Relaxed crystal structures

ScCCl (C2/m), relaxed in r2SCAN+rVV10:
{"group": "C2/m", "cell": {"a": 6.384, "b": 3.48, "c": 9.17, "beta": 98.49}, "sites": [["Sc", "4i", 0.086, 0, 0.3455], ["C", "4i", 0.4073, 0, 0.4568], ["Cl", "4i", 0.3009, 0, 0.8339]]}
